Relaxed surfaces of CsScTe2 (I4/mcm)

Miller indices refer to the conventional cell with roughly a = 9.1 Å, c = 7.4 Å. A slab's termination, or an adsorbate's site, needn't be the most stable one. Unless it was free, the lattice is the bulk crystal's, which may come from another functional.

A (110) slab (4 Cs, 4 Sc and 8 Te atoms), relaxed in r2SCAN:
16
Lattice="7.5786 0 0 3.7893 6.6004 0 0 0 29.5809" pbc="T T F"
Cs 1.895 0 8.511
Te 7.579 3.3 9.347
Te 3.742 1.243 11.517
Sc 5.698 3.245 11.462
Sc 9.459 3.355 11.462
Te 3.836 5.357 11.517
Te 7.579 3.3 13.546
Cs 1.895 0 14.788
Cs 5.684 0 14.793
Te 3.789 3.3 16.034
Te 7.532 1.243 18.064
Sc 1.909 3.245 18.119
Sc 5.67 3.355 18.119
Te 7.626 5.357 18.064
Te 3.789 3.3 20.234
Cs 5.684 0 21.07

A (110) slab (4 Cs, 4 Sc and 8 Te atoms), relaxed in r2SCAN with the first 4 atoms held:
16
Lattice="7.5786 0 0 3.7893 6.6004 0 0 0 28.361" pbc="T T F"
Te 7.579 3.3 13.571
Cs 1.895 0 14.79
Cs 5.684 0 14.79
Te 3.789 3.3 16.01
Cs 1.895 0 8.514
Cs 5.684 0 8.514
Te 7.579 3.3 9.311
Te 3.789 1.228 11.386
Te 3.789 5.373 11.386
Sc 5.703 3.3 11.537
Sc 9.454 3.3 11.537
Te 7.579 1.244 17.88
Te 7.579 5.357 17.88
Sc 5.688 3.3 18.124
Sc 9.469 3.3 18.124
Te 3.789 3.3 20.139

A (100) slab (6 Cs, 6 Sc and 12 Te atoms), relaxed in r2SCAN:
24
Lattice="7.5786 0 0 0 9.3344 0 0 0 28.6565" pbc="T T F"
Te 0 3.089 8.277
Te 3.789 6.245 8.277
Sc 1.895 4.667 9.61
Sc 5.684 4.667 9.61
Cs 1.895 0 9.757
Cs 5.684 0 9.757
Te 3.789 3.167 11.075
Te 0 6.168 11.075
Te 0 1.481 12.872
Te 3.789 7.854 12.872
Sc 1.895 0 14.328
Sc 5.684 0 14.328
Cs 1.895 4.667 14.328
Cs 5.684 4.667 14.328
Te 3.789 1.481 15.785
Te 0 7.854 15.785
Te 0 3.167 17.581
Te 3.789 6.168 17.581
Cs 1.895 0 18.9
Cs 5.684 0 18.9
Sc 1.895 4.667 19.047
Sc 5.684 4.667 19.047
Te 3.789 3.089 20.379
Te 0 6.245 20.379

A (101) slab (6 Cs, 6 Sc and 12 Te atoms), relaxed in r2SCAN with the first 8 atoms held:
24
Lattice="7.6108 0 0 1.8866 7.3733 0 0 0 32.1763" pbc="T T F"
Te 2.862 4.084 14.074
Sc 1.919 1.49 14.617
Cs 6.668 5.176 14.617
Te 6.782 1.219 15.161
Te 2.78 0.296 17.015
Sc 0.032 0.025 17.559
Cs 4.781 3.712 17.559
Te 8.586 4.804 18.103
Cs 7.983 1.884 8.133
Te 4.175 0.951 8.842
Te 2.711 4.828 9.34
Sc 5.056 6.066 10.076
Te 6.366 3.798 11.079
Sc 3.685 2.904 11.239
Cs 8.589 7.055 11.753
Te 2.806 0.305 12.326
Te 6.756 1.21 19.851
Cs 2.86 1.833 20.423
Sc 7.764 5.984 20.938
Te 5.082 5.09 21.098
Sc 6.392 2.822 22.1
Te 1.126 4.06 22.836
Te 5.387 0.564 23.334
Cs 3.465 7.004 24.043
